Relaxed structures from a DFT study of an O vacancy near the interface of amorphous SiO2 on amorphous InGaZnO4

They can include metastable forms and reference structures, such as a clean host or a free molecule. Learned potentials proposed many of the starting structures, and made any amorphous part.

A periodic cell (Ga40In40O299Si70Zn40, charge +2), relaxed in HSE06:
489
Lattice="11 11 0 -11 11 0 0 0 26.3236" pbc="T T T"
O -4.12 4.541 -0.001
O 4.778 10.302 0.033
Si -1.69 10.05 0.096
Si 9.319 10.077 0.094
O -6.292 10.293 0.093
O -3.387 9.946 0.175
O 7.632 9.958 0.205
O -1.24 11.516 0.423
O 9.776 11.537 0.444
O -4.295 12.876 0.393
O 6.739 12.887 0.433
Zn -2.112 2.152 0.523
O 1.557 7.478 0.535
Zn -2.162 13.115 0.533
O 1.542 18.46 0.525
Zn 0.424 5.793 0.615
O -6.354 14.748 0.575
O 4.66 14.726 0.565
Zn 0.435 16.768 0.555
O 2.146 2.495 0.748
Ga -4.738 11.139 0.71
Ga 6.285 11.146 0.741
O 2.15 13.482 0.708
O -8.938 10.424 0.845
O 2.17 10.43 0.83
In -5.617 5.779 0.898
In 5.389 5.79 0.907
O -1.484 6.043 0.998
O -1.473 17.019 0.963
O -4.384 7.451 1.114
O 6.628 7.459 1.117
O -1.019 9.017 1.184
O -0.992 20.032 1.158
In -2.386 18.58 1.815
In -2.421 7.585 1.863
Ga 0.932 8.686 1.93
Ga 0.904 19.71 1.892
Zn 2.997 3.858 1.987
Zn 3.015 14.832 1.953
O -1.881 3.237 2.12
O -1.934 14.163 2.139
O 1.057 4.717 2.23
In -9.134 11.998 2.215
In 1.924 11.982 2.188
O 1.054 15.7 2.172
O -4.955 10.779 2.48
O 6.05 10.783 2.518
O 4.305 5.404 2.677
Zn -6.388 9.38 2.669
Zn 4.606 9.364 2.727
O 4.33 16.376 2.67
O -8.286 8.444 2.809
Ga -0.306 14.563 2.824
Ga -0.278 3.576 2.902
O 2.734 8.436 2.867
O 0.005 7.45 3.112
O 0.759 10.223 3.126
O -0.045 18.474 3.083
O -5.017 13.804 3.172
O 6.032 13.801 3.246
O 0.694 21.197 3.211
O -7.515 10.935 3.337
O 0.48 12.989 3.345
Zn 7.881 13.439 3.279
O 0.428 1.96 3.375
O 3.529 10.894 3.396
Zn -3.152 13.438 3.401
O 3.165 13.466 3.395
O -7.899 13.523 3.478
O 8.142 8.526 3.601
O -2.84 8.512 3.666
Zn 3.685 17.972 3.711
Zn 3.673 6.977 3.78
Zn -3.579 10.277 3.82
Zn 7.458 10.297 3.827
Ga -5.476 15.468 3.771
Ga 5.573 15.489 3.796
Zn 0.788 16.878 3.839
O -3.975 5.61 3.898
Zn 0.825 5.877 3.935
O -4.016 16.578 3.882
In -5.982 12.189 4.016
Ga -8.743 9.799 4.116
In 5.035 12.177 4.054
O -5.866 8.221 4.227
Ga 2.24 9.826 4.186
O -2.443 11.816 4.208
O 8.553 11.879 4.2
O 5.15 8.232 4.32
O -0.695 15.517 4.425
O -0.61 4.471 4.561
In -0.374 11.563 4.627
In -0.391 0.581 4.734
In -1.089 19.167 4.739
Zn -4.16 7.389 4.845
Zn 6.848 7.37 4.758
In -1.039 8.118 4.775
O 2.397 17.153 4.917
O 2.437 6.109 4.992
Ga 2.502 13.146 5.109
Ga -8.477 13.151 5.199
In -2.56 4.908 5.307
O -4.804 10.906 5.253
In -2.626 15.898 5.314
O 6.309 10.891 5.364
O 1.696 11.499 5.423
O -6.252 15.512 5.442
O 4.745 15.547 5.426
O -9.333 11.524 5.469
O -3.719 14.123 5.579
O -8.339 9.016 5.683
O 2.645 8.992 5.736
O -0.553 9.814 5.717
O 7.271 14.252 5.719
O -2.366 6.888 5.842
O -2.433 17.912 5.806
O -0.939 20.873 5.838
Zn -5.902 9.367 5.928
O 4.153 12.735 5.899
O -6.782 12.803 5.925
Zn 5.096 9.328 6.014
O 1.76 14.572 6.005
O 0.227 6.979 6.122
O 0.186 18.069 6.056
Zn -0.172 14.575 6.18
Ga 3.093 15.892 6.234
O 1.845 3.517 6.309
Ga 3.154 4.91 6.301
In -3.079 12.198 6.335
In 7.822 12.273 6.27
O -0.917 12.794 6.3
O -0.986 1.876 6.356
Ga 1.958 18.466 6.398
Zn -0.154 3.613 6.467
Ga 1.94 7.495 6.536
Ga -5.344 14.472 6.716
Ga 5.61 14.604 6.812
O -4.767 7.988 6.87
O 6.202 7.885 6.997
O -1.557 15.698 7.206
In -8.859 10.441 7.279
In 2.053 10.48 7.291
O -1.698 4.754 7.382
O 3.188 6.385 7.443
O 3.167 17.419 7.368
Ga -0.939 17.464 7.409
Ga -0.98 6.612 7.501
O -2.886 10.502 7.54
Zn -0.999 9.843 7.601
O -6.714 10.122 7.59
O 4.263 10.171 7.574
O -4.857 12.818 7.602
O 6.09 12.955 7.616
Ga -6.473 11.955 7.71
Ga 4.524 12.005 7.689
O 3.836 14.885 7.725
O -4.481 15.891 7.669
Zn -0.508 20.358 7.665
O -4.629 5.081 7.753
Ga -3.494 8.79 7.933
O -7.045 14.853 7.889
Zn -5.837 6.677 7.963
O 1.491 19.524 8.02
Zn 5.225 6.504 8.101
Ga 7.509 8.31 8.127
O 1.618 8.569 8.18
O 8.368 11.737 8.226
O -8.237 12.229 8.236
Zn -0.728 1.346 8.268
O -1.776 8.101 8.255
Zn -0.596 12.671 8.318
O -1.737 18.97 8.256
Ga 2.323 2.978 8.448
O 0.337 10.957 8.424
O 2.799 12.252 8.409
O -10.575 10.829 8.463
O -2.494 13.239 8.452
Ga -3.17 4.463 8.647
Ga 2.5 14.058 8.638
Ga -3.079 15.032 8.604
O 0.437 3.146 8.704
O 0.424 6.029 8.7
O 0.415 17.05 8.676
O 0.656 14.203 8.849
In 2.273 6.955 9.431
Ga 6.982 12.23 9.395
Ga -4.125 12.464 9.38
In 2.217 18.022 9.381
O -6.637 7.635 9.49
O 4.35 7.653 9.499
O 6.987 9.241 9.566
Ga -0.244 4.617 9.673
O -4.124 9.018 9.664
O -5.929 11.694 9.69
O 5.174 11.652 9.673
Ga -0.213 15.641 9.665
In -6.175 9.597 9.821
In 4.787 9.606 9.753
O 7.079 14.128 9.768
Zn -6.178 15.06 9.802
O -4.381 14.289 9.918
O -2.049 15.951 9.856
O -2.055 5.082 9.972
Zn 0.913 9.651 9.986
O -7.918 14.029 10.23
Zn 0.993 20.797 10.163
O 3.383 14.114 10.356
O 3.522 5.561 10.545
Zn 5.283 14.816 10.529
O -4.659 17.177 10.45
O -4.856 5.699 10.719
O 2.867 10.119 10.738
O 3.211 16.773 10.699
O -8.092 10.146 10.786
O -0.697 10.368 10.833
O -3.324 11.7 10.841
In -2.638 9.67 10.95
O 10.328 10.46 10.854
In 3.095 12.129 10.917
In 8.432 9.677 11.032
O 7.727 11.692 11.026
In -7.79 12.153 11.027
O 1.366 8.004 11.079
O 1.34 19.077 11.082
Ga -3.041 16.857 11.217
O 0.549 5.006 11.301
Ga -6.309 6.708 11.293
Ga 4.826 6.73 11.307
O 0.479 15.993 11.332
O -1.132 2.594 11.39
Ga -3.1 5.84 11.367
O -1.251 13.542 11.414
Zn 2.387 4.302 11.521
Zn 2.334 15.314 11.545
O -2.094 7.31 11.739
O -2.02 18.331 11.665
Ga -0.429 11.932 11.814
In -3.272 13.64 11.814
Ga -0.377 0.969 11.893
O 1.273 12.639 11.91
In 7.866 13.62 11.868
O 1.334 1.611 12.012
O -6.218 8.481 12.047
O 4.783 8.509 12.023
O 5.73 13.592 12.124
O -5.283 13.511 12.345
In 0.145 6.934 12.368
In 0.16 17.932 12.365
Zn -0.502 14.88 12.628
O -3.346 15.628 12.564
Zn -0.354 3.889 12.653
O -3.295 4.575 12.686
In 2.721 8.937 12.722
In -8.277 8.918 12.78
O -3.41 9.51 12.867
O 7.599 9.474 12.914
O 3.614 12.256 12.964
O 4.585 5.714 13.062
O -7.366 12.144 13.092
O 4.549 16.696 13.104
O 2.455 4.198 13.449
O 2.223 6.885 13.369
O -1.052 11.079 13.39
O 9.945 11.073 13.417
Si 5.142 12.626 13.364
O 2.188 17.892 13.413
Ga -5.224 9.206 13.544
Ga 5.769 9.213 13.514
O 5.921 11.208 13.499
O 2.409 15.201 13.478
Zn -2.462 7.949 13.617
Si -5.857 12.559 13.558
Zn -2.473 18.867 13.595
O -0.728 5.54 13.67
O -0.563 8.428 13.684
O 1.394 10.183 13.718
O -5.056 11.15 13.677
O -0.759 16.545 13.666
O -0.588 19.417 13.687
O -9.618 10.152 13.754
Zn -3.077 11.219 13.813
Zn 7.897 11.213 13.795
Si 3.142 5.64 13.892
In -5 15.25 13.889
Si 3.101 16.633 13.919
In 1.948 2.078 14.022
O -2.767 13.118 14.014
In 1.903 13.09 13.956
O 8.262 13.099 14.017
In 6.027 15.352 13.955
O -0.118 2.693 14.143
Si -0.136 9.924 14.126
O -0.141 13.701 14.122
Si -0.151 20.902 14.15
O 6.624 7.749 14.412
O -4.326 7.787 14.45
O -6.893 9.224 14.52
O 4.105 9.264 14.477
O 5.228 13.609 14.61
O -5.85 13.576 14.779
Si -1.502 2.563 14.987
Si -1.52 13.567 14.976
Si -1.214 5.479 15.213
Si -1.226 16.478 15.212
O -2.312 6.678 15.439
O -2.339 17.668 15.414
O -1.884 4.046 15.527
O 3.437 5.647 15.477
O -1.887 15.046 15.536
O -4.615 16.302 15.535
O 3.418 16.665 15.5
O -4.608 5.362 15.618
Si -3.994 17.739 15.634
Si -3.956 6.789 15.688
O -0.62 10.059 15.682
O -0.628 21.043 15.706
O 2.155 13.007 15.918
O -8.887 13.016 15.989
Si -6.919 9.697 16.093
Si 4.087 9.721 16.054
O -1.253 1.564 16.222
O 0.061 5.704 16.151
O 5.413 10.629 16.219
O -1.259 12.566 16.209
O 0.049 16.712 16.152
O -5.592 10.592 16.291
O -8.229 10.526 16.503
O 2.771 10.526 16.49
O -3.086 10.794 16.47
O 7.907 10.805 16.46
Si -1.477 11.028 16.65
Si 9.516 11.024 16.659
Si 3.606 5.129 17.011
O 4.405 14.748 17.033
Si 3.605 16.132 17.022
O 6.676 7.403 17.061
O -4.307 7.463 17.103
O -6.76 8.457 17.098
O 4.267 8.483 17.056
Si 2.486 12.013 17.11
O -6.593 14.752 17.075
Si 6.513 11.212 17.231
Si -8.517 12.001 17.152
Si -4.472 11.194 17.264
O -4.682 12.789 17.415
O 6.31 12.808 17.382
O 2.111 4.966 17.626
O 2.11 15.967 17.641
Si 0.597 5.521 17.651
Si 0.593 16.527 17.65
O 4.458 6.14 17.949
Si -5.723 7.516 17.9
Si 5.275 7.519 17.866
Si 4.962 13.546 17.934
O -7.203 12.426 18.014
O 3.793 12.434 17.988
Si -6.031 13.537 17.95
O 4.486 17.117 17.965
O -1.051 10.767 18.172
O 9.929 10.766 18.184
O -9.718 11.906 18.224
O 1.273 11.951 18.172
O 0.569 7.001 18.306
O 0.576 18.008 18.302
O -0.39 4.545 18.486
O -0.397 15.554 18.488
O -4.517 10.533 18.74
O 6.434 10.55 18.704
Si -0.053 11.718 19.032
Si -0.069 0.703 19.053
O -0.902 2.069 19.277
O 5.729 8.099 19.314
O -0.903 13.072 19.274
O -5.276 8.091 19.352
O -5.648 14.1 19.424
O 5.346 14.113 19.405
O 2.595 8.114 19.623
O 2.606 19.128 19.616
Si 1.153 7.388 19.746
Si 1.169 18.39 19.739
Si -0.647 3.577 19.753
Si -0.656 14.582 19.751
Si -5.13 9.618 19.916
Si 5.854 9.622 19.888
O -6.653 9.984 20.344
O 4.333 9.971 20.34
O 3.118 4.014 20.448
O 0.319 11.037 20.438
O 0.163 8.405 20.516
O -10.729 11.029 20.469
O 3.121 14.983 20.461
O 0.178 19.395 20.523
O 1.344 6.037 20.597
O 1.378 17.034 20.578
O 0.657 3.523 20.69
O -1.884 4.106 20.677
O 0.648 14.531 20.687
Si -6.302 14.852 20.675
Si 4.705 14.852 20.672
O -1.897 15.106 20.675
O 5.255 5.362 20.877
Si -7.664 8.847 20.876
Si 3.328 8.833 20.881
O 5.243 16.371 20.867
Si 1.774 4.578 21.107
Si 1.777 15.573 21.1
O 6.725 9.786 21.23
Si 0.612 9.738 21.333
O -4.274 9.782 21.267
Si 0.616 20.729 21.342
O -8.813 9.603 21.721
O 2.176 9.582 21.732
O -6.952 7.677 21.759
O 4.053 7.668 21.759
O -6.043 14.007 22.026
O 4.998 14.015 22.02
Si -6 6.413 22.074
Si 5.006 6.405 22.081
Si -2.166 3.966 22.261
Si -2.185 14.958 22.258
O -4.534 6.957 22.436
O 6.472 6.951 22.439
O -3.468 14.031 22.526
O 7.568 14.018 22.536
O 1.919 4.704 22.705
O -0.195 9.848 22.707
O 1.909 15.706 22.698
O -0.164 20.812 22.733
O -2.108 8.04 22.836
Si -4.26 10.366 22.793
Si 6.762 10.362 22.759
O -2.1 19.03 22.842
O -4.933 11.833 22.882
O 6.085 11.826 22.862
O -0.82 3.448 22.99
O -2.461 5.409 22.992
Si -4.896 13.429 22.992
Si 6.135 13.42 22.989
O -0.85 14.41 22.98
O -2.461 16.4 23.008
O -2.686 10.596 23.134
O 8.342 10.598 23.071
Si -3.145 6.874 23.205
Si -3.144 17.871 23.215
O 4.361 5.566 23.34
O 4.356 16.569 23.33
Si -1.573 9.47 23.409
Si 9.433 9.467 23.398
O 6.111 9.367 23.83
Si 2.917 5.052 23.907
O -4.943 9.378 23.853
Si 2.913 16.051 23.894
O -5.227 13.889 24.516
O 5.808 13.859 24.521
Si -0.435 14.427 24.546
Si -0.431 3.464 24.56
O 2.357 6.333 24.743
O 2.348 17.328 24.733
O 0.719 2.369 24.845
O 2.957 3.691 24.809
O -3.415 6.908 24.817
O 0.736 13.346 24.802
O 2.97 14.688 24.788
O -3.413 17.908 24.826
O -1.305 9.388 24.994
O -1.325 20.421 24.987
O -8.201 9.077 25.107
O 2.836 9.077 25.085
O 2.987 11.91 25.111
O -0.116 4.941 25.189
O -8.052 11.909 25.157
O -0.116 15.913 25.151
O -1.879 3.191 25.282
O -1.87 14.158 25.293
Si 2.228 2.367 25.448
Si 2.242 13.355 25.413
In -2.301 5.273 25.633
In -4.82 8.425 25.61
In 6.184 8.443 25.611
In -2.306 16.24 25.607
Si 2.749 7.568 25.714
Si 2.736 18.558 25.712
Si -7.886 10.464 25.924
Si 3.174 10.472 25.886
Si -5.057 14.203 26.087
Si 5.966 14.194 26.089
O -6.708 7.263 26.179
O 4.303 7.274 26.187
O -4.127 15.538 26.32

A periodic cell (Ga40In40O299Si70Zn40, charge +1, net moment 1 μB), relaxed in HSE06:
489
Lattice="11 11 0 -11 11 0 0 0 26.3236" pbc="T T T"
O -4.118 4.545 0.002
O -6.259 10.309 0.047
O 4.78 10.309 0.029
Si -1.691 10.07 0.095
Si 9.323 10.069 0.092
O -3.383 9.957 0.182
O 7.633 9.954 0.193
O -1.246 11.54 0.414
O 9.774 11.537 0.41
O -4.287 12.887 0.412
O 6.729 12.888 0.422
Zn -2.129 2.144 0.535
O 1.554 7.491 0.524
O 1.555 18.477 0.531
Zn 0.432 5.801 0.594
Zn -2.157 13.142 0.567
O -6.353 14.75 0.567
O 4.657 14.746 0.561
Zn 0.431 16.792 0.578
O 2.159 2.499 0.734
Ga -4.732 11.148 0.723
Ga 6.291 11.147 0.738
O 2.167 13.497 0.715
O -8.891 10.437 0.838
O 2.168 10.454 0.824
In -5.606 5.79 0.912
In 5.385 5.79 0.911
O -1.474 6.053 0.986
O -1.478 17.043 0.977
O -4.366 7.456 1.119
O 6.623 7.46 1.116
O -1.008 9.039 1.174
O -0.998 20.037 1.173
In -2.403 18.595 1.837
In -2.395 7.599 1.863
Ga 0.93 8.704 1.923
Ga 0.924 19.711 1.912
Zn 2.996 3.867 1.986
Zn 3.006 14.858 1.962
O -1.913 3.228 2.121
O 1.053 4.722 2.197
In -9.101 12.004 2.209
In 1.926 12.001 2.199
O -1.943 14.207 2.166
O 1.051 15.718 2.182
O -4.954 10.773 2.489
O 6.069 10.773 2.51
O 4.317 5.4 2.679
Zn -6.376 9.375 2.728
Zn 4.62 9.368 2.727
O 4.32 16.393 2.676
O -8.268 8.452 2.839
O 2.736 8.453 2.844
Ga -0.304 14.583 2.849
Ga -0.295 3.584 2.863
O -0.013 7.471 3.099
O 0.764 10.242 3.116
O -0.019 18.474 3.09
O -5.014 13.811 3.194
O 6.003 13.819 3.202
O 0.725 21.211 3.181
O 0.434 1.975 3.331
O 0.453 12.989 3.313
Zn 7.866 13.474 3.345
O -7.497 10.933 3.354
O 3.541 10.917 3.383
Zn -3.15 13.453 3.422
O 3.137 13.51 3.421
O -7.892 13.523 3.458
O 8.139 8.519 3.631
O -2.836 8.534 3.652
Zn 3.677 17.975 3.748
Zn 3.665 6.985 3.769
Zn -3.583 10.286 3.848
Ga -5.462 15.482 3.794
Ga 5.548 15.49 3.803
O -3.99 5.593 3.912
Zn 0.806 5.885 3.905
Zn 7.46 10.295 3.859
O -4.001 16.588 3.918
Zn 0.806 16.886 3.871
In -5.969 12.185 4.036
In 5.069 12.175 4.034
Ga -8.741 9.822 4.149
Ga 2.248 9.835 4.163
O -2.444 11.827 4.226
O 8.558 11.876 4.198
O -5.859 8.208 4.285
O 5.143 8.225 4.298
O -0.642 4.49 4.501
O -0.635 15.503 4.483
In -0.364 11.594 4.638
In -0.376 0.584 4.676
In -1.074 19.163 4.741
Zn -4.158 7.381 4.845
Zn 6.839 7.366 4.844
In -1.05 8.141 4.776
O 2.421 6.112 4.948
O 2.409 17.14 4.947
Ga 2.553 13.183 5.148
Ga -8.467 13.171 5.183
O -4.816 10.881 5.279
In -2.586 15.896 5.33
In -2.587 4.925 5.353
O 6.289 10.904 5.355
O -9.308 11.529 5.433
O 1.733 11.541 5.388
O -6.249 15.538 5.459
O 4.747 15.569 5.46
O -3.716 14.147 5.599
O 7.263 14.187 5.628
O -8.372 9.013 5.717
O 2.61 8.991 5.716
O -0.466 9.821 5.714
O -2.418 6.931 5.82
O -2.394 17.902 5.817
O -0.827 20.874 5.795
O -6.783 12.816 5.915
O 4.252 12.853 5.884
Zn -5.907 9.314 5.998
Zn 5.079 9.293 6.003
O 0.179 6.985 6.107
O 0.17 18.068 6.085
O 1.859 14.545 6.218
O -0.93 1.84 6.313
O 1.855 3.531 6.282
Zn -0.142 3.637 6.349
Ga 3.146 4.954 6.299
In -3.077 12.233 6.348
In 7.913 12.29 6.322
O -0.903 12.828 6.301
Zn -0.128 14.609 6.305
Ga 3.14 15.952 6.303
Ga 1.88 7.504 6.526
Ga 1.908 18.485 6.451
Ga -5.338 14.53 6.753
Ga 5.643 14.535 6.756
O 6.27 7.933 6.957
O -4.765 7.951 6.99
In 1.981 10.469 7.244
O -1.577 4.756 7.284
In -8.91 10.494 7.282
O -1.559 15.732 7.252
Ga -1.019 17.552 7.439
O 2.988 6.36 7.458
Ga -0.994 6.599 7.514
O -2.83 10.513 7.476
O 2.98 17.375 7.452
Zn -0.965 9.811 7.593
O -6.739 10.15 7.59
O 4.245 10.153 7.55
Ga 4.477 11.976 7.624
O -4.87 12.846 7.609
O 6.107 12.822 7.625
O -4.437 4.903 7.717
Ga -6.484 11.98 7.678
O -4.412 15.913 7.692
Zn -0.51 20.427 7.667
Ga 7.598 8.879 7.793
Ga -3.468 8.847 7.919
O -7.012 14.871 7.896
O 3.967 14.877 7.891
O 1.458 19.618 8.097
O 1.586 8.606 8.184
O -8.243 12.26 8.225
O 2.724 12.253 8.155
O -1.78 19.093 8.24
Zn -0.646 1.592 8.33
O -1.781 8.107 8.254
Zn -0.646 12.64 8.338
Zn -5.312 6.643 8.412
Zn 5.736 6.629 8.409
O 0.307 10.966 8.444
O 8.45 13.136 8.421
Ga 2.37 3.018 8.453
O -10.656 10.952 8.458
O -2.518 13.222 8.454
Ga 2.382 14.002 8.482
Ga -3.04 3.994 8.589
Ga -3.036 15.021 8.602
O 0.53 3.221 8.742
O 0.554 14.245 8.739
O 0.34 17.151 8.74
O 0.364 6.129 8.779
In 2.299 6.966 9.402
O 6.924 9.378 9.439
Ga -4.176 12.493 9.408
In 2.25 17.987 9.383
O -6.693 7.671 9.499
O 4.382 7.659 9.487
Ga 6.73 12.495 9.455
O -4.141 9.116 9.629
Ga -0.225 4.657 9.671
In 4.742 9.636 9.692
O -5.958 11.72 9.693
O 4.981 11.723 9.703
Ga -0.217 15.677 9.652
In -6.22 9.628 9.775
Zn -6.185 15.071 9.812
Zn 4.819 15.111 9.815
O -2.065 4.869 9.918
O -4.382 14.316 9.931
O 6.616 14.314 9.93
O -2.047 15.901 9.906
Zn 0.921 9.647 9.993
Zn 0.958 20.75 10.112
O -7.899 14.039 10.25
O 3.119 14.016 10.257
O -4.726 6.154 10.422
O -4.652 17.226 10.428
O 3.476 16.572 10.55
O 3.531 5.571 10.561
O 2.848 10.125 10.746
O -8.139 10.156 10.771
O -3.33 11.729 10.845
In -2.641 9.701 10.925
In 8.347 9.763 10.905
O -0.687 10.361 10.862
O 10.3 10.425 10.865
O 7.645 11.771 10.87
In 3.149 12.121 11.031
In -7.828 12.155 11.025
O 1.395 7.989 11.085
O 1.383 19.021 11.076
Ga -3.077 5.849 11.195
Ga -3.037 16.846 11.215
O 0.542 4.98 11.324
Ga -6.244 6.744 11.313
Ga 4.808 6.748 11.321
O 0.536 15.989 11.31
O -1.221 13.519 11.442
O -1.222 2.544 11.453
Zn 2.383 4.315 11.528
Zn 2.368 15.29 11.521
O -2.021 7.273 11.662
O -1.991 18.279 11.668
In -3.249 13.655 11.825
In 7.751 13.688 11.837
Ga -0.407 0.948 11.902
Ga -0.407 11.907 11.864
O 1.301 1.608 12.013
O 4.766 8.507 12.049
O 1.29 12.6 12.004
O -6.246 8.508 12.054
In 0.134 6.917 12.345
In 0.135 17.92 12.346
O -5.269 13.506 12.353
O 5.726 13.515 12.357
Zn -0.412 3.862 12.64
O -3.413 4.664 12.568
Zn -0.42 14.85 12.621
O -3.388 15.639 12.561
In 2.706 8.918 12.729
In -8.288 8.924 12.766
O -3.418 9.489 12.831
O 7.573 9.498 12.793
O 4.591 5.727 13.069
O -7.372 12.148 13.087
O 3.621 12.143 13.088
O 4.561 16.727 13.063
O 2.213 6.869 13.381
O -1.062 11.049 13.423
O 9.931 11.054 13.438
O 2.195 17.874 13.381
O 2.483 4.188 13.457
Zn -2.488 7.889 13.533
Ga -5.231 9.205 13.535
Ga 5.76 9.212 13.529
O 2.457 15.185 13.453
Zn -2.484 18.914 13.519
Si -5.859 12.553 13.552
Si 5.133 12.556 13.551
O -0.746 5.515 13.661
O -0.597 8.389 13.689
O -5.056 11.142 13.673
O 5.944 11.148 13.674
O -0.74 16.507 13.654
O -0.593 19.397 13.694
O -9.629 10.137 13.757
O 1.374 10.125 13.751
Zn -3.077 11.201 13.79
Zn 7.915 11.213 13.777
Si 3.145 5.639 13.897
In -5.014 15.241 13.894
In 5.958 15.248 13.893
Si 3.119 16.633 13.895
In 1.938 2.091 14.017
O -2.757 13.105 14.009
In 1.921 13.075 14.013
O 8.246 13.114 14.011
Si -0.157 9.875 14.149
O -0.127 13.695 14.149
O -0.123 2.688 14.153
Si -0.159 20.881 14.16
O -4.338 7.769 14.406
O 6.685 7.798 14.408
O -6.902 9.227 14.52
O 4.096 9.228 14.513
O -5.85 13.562 14.783
O 5.134 13.564 14.783
Si -1.514 2.555 14.985
Si -1.517 13.554 14.979
Si -1.226 5.466 15.204
Si -1.226 16.461 15.195
O -2.335 6.652 15.415
O -2.326 17.654 15.41
O -1.884 4.034 15.543
O -4.632 5.318 15.523
O 3.445 5.65 15.482
O -1.896 15.033 15.533
O -4.628 16.337 15.513
O 3.427 16.644 15.48
Si -3.982 6.742 15.627
Si -3.97 17.757 15.622
O -0.633 10.021 15.707
O -0.632 21.022 15.718
O -8.883 13.019 15.986
O 2.115 13.012 15.98
O 0.048 5.708 16.145
Si -6.927 9.702 16.088
Si 4.071 9.698 16.081
O 0.045 16.694 16.142
O -1.265 1.546 16.216
O -1.262 12.547 16.21
O -5.603 10.603 16.288
O 5.393 10.602 16.286
O -8.238 10.527 16.505
O 2.76 10.521 16.507
O -3.095 10.786 16.472
O 7.902 10.785 16.477
Si -1.485 11.011 16.655
Si 9.51 11.011 16.662
Si 3.611 5.13 17.013
O -4.333 7.412 17.048
O 6.675 7.42 17.046
Si 3.599 16.126 17.013
O -6.763 8.466 17.096
O 4.24 8.461 17.088
Si 2.48 12 17.146
O -6.596 14.747 17.073
O 4.396 14.747 17.074
Si -8.519 12.004 17.15
Si -4.478 11.196 17.258
Si 6.516 11.197 17.256
O -4.682 12.791 17.414
O 6.314 12.794 17.408
O 2.111 4.977 17.624
Si 0.593 5.525 17.641
O 2.102 15.969 17.628
Si 0.584 16.519 17.641
Si -5.725 7.507 17.873
Si 5.282 7.51 17.87
Si -6.033 13.535 17.949
Si 4.963 13.534 17.946
O 4.479 6.121 17.958
O -7.205 12.424 18.015
O 3.794 12.422 18.012
O 4.465 17.122 17.955
O -1.065 10.763 18.182
O 9.932 10.763 18.188
O -9.719 11.915 18.225
O 1.281 11.918 18.224
O 0.565 7.003 18.302
O 0.56 18.002 18.295
O -0.387 4.546 18.484
O -0.398 15.547 18.49
O -4.522 10.537 18.734
O 6.469 10.545 18.735
Si -0.069 0.706 19.053
Si -0.068 11.705 19.051
O -0.905 2.07 19.279
O -5.255 8.083 19.32
O 5.747 8.088 19.317
O -0.906 13.069 19.282
O -5.647 14.097 19.424
O 5.35 14.095 19.422
O 2.598 8.115 19.615
O 2.595 19.117 19.604
Si 1.157 7.386 19.738
Si 1.156 18.385 19.729
Si -0.648 3.58 19.751
Si -0.653 14.578 19.756
Si -5.129 9.606 19.899
Si 5.871 9.608 19.899
O -6.655 9.964 20.323
O 4.347 9.963 20.335
O 3.12 3.998 20.456
O 0.169 8.396 20.518
O -10.726 11.031 20.469
O 0.277 11.03 20.466
O 3.121 14.992 20.464
O 0.17 19.396 20.512
O 1.357 6.032 20.584
O 1.362 17.032 20.573
O 0.655 3.524 20.689
O -1.885 4.109 20.675
O 0.652 14.527 20.692
Si -6.298 14.847 20.677
Si 4.705 14.845 20.678
O -1.89 15.104 20.684
O 5.252 5.36 20.874
Si -7.668 8.834 20.861
Si 3.332 8.833 20.872
O 5.254 16.36 20.868
Si 1.776 4.575 21.105
Si 1.776 15.577 21.103
O 6.731 9.772 21.248
Si 0.612 9.727 21.34
O -4.278 9.77 21.253
Si 0.614 20.725 21.337
O -6.95 7.667 21.741
O -8.815 9.592 21.71
O 2.184 9.591 21.718
O 4.051 7.666 21.753
O -6.028 14.006 22.028
O 4.985 14.008 22.03
Si -5.994 6.408 22.069
Si 5.005 6.405 22.077
Si -2.171 3.965 22.259
Si -2.177 14.959 22.267
O 6.471 6.95 22.434
O -4.531 6.957 22.429
O -3.454 14.023 22.534
O 7.56 14.018 22.527
O 1.915 4.713 22.702
O -0.172 9.816 22.728
O 1.909 15.723 22.699
O -0.165 20.807 22.728
O -2.105 8.033 22.839
Si -4.246 10.359 22.776
Si 6.764 10.359 22.772
O -2.102 19.027 22.839
O -4.922 11.825 22.87
O 6.089 11.825 22.87
O -0.83 3.44 22.988
O -2.465 5.407 22.991
Si -4.885 13.421 22.995
Si 6.13 13.421 22.993
O -0.843 14.421 22.998
O -2.464 16.401 23.006
O -2.667 10.596 23.093
O 8.343 10.593 23.091
Si -3.148 6.872 23.209
Si -3.146 17.871 23.215
O 4.36 5.568 23.336
O 4.359 16.573 23.327
Si -1.569 9.465 23.406
Si 9.437 9.459 23.405
O -4.909 9.367 23.842
O 6.103 9.363 23.835
Si 2.914 5.062 23.903
Si 2.916 16.062 23.896
O -5.216 13.873 24.52
O 5.807 13.872 24.521
Si -0.433 3.461 24.559
Si -0.432 14.443 24.565
O 2.356 6.347 24.734
O 2.358 17.341 24.737
O 0.726 2.373 24.834
O 2.96 3.701 24.801
O -3.419 6.906 24.818
O 0.739 13.362 24.82
O 2.972 14.698 24.785
O -3.416 17.91 24.824
O -1.321 9.402 24.992
O -1.313 20.397 24.991
O -8.185 9.085 25.097
O 2.84 9.09 25.084
O -8.04 11.918 25.134
O 2.993 11.924 25.108
O -0.116 4.944 25.174
O -0.114 15.932 25.167
O -1.874 3.188 25.29
O -1.865 14.175 25.314
Si 2.235 2.372 25.438
Si 2.249 13.368 25.42
In -2.301 5.27 25.635
In -4.814 8.439 25.619
In 6.18 8.444 25.617
In -2.305 16.257 25.625
Si 2.749 7.58 25.71
Si 2.748 18.571 25.716
Si -7.86 10.477 25.907
Si 3.177 10.485 25.886
Si -5.052 14.205 26.09
Si 5.962 14.203 26.091
O -6.697 7.274 26.185
O 4.301 7.275 26.183
O -4.128 15.545 26.317
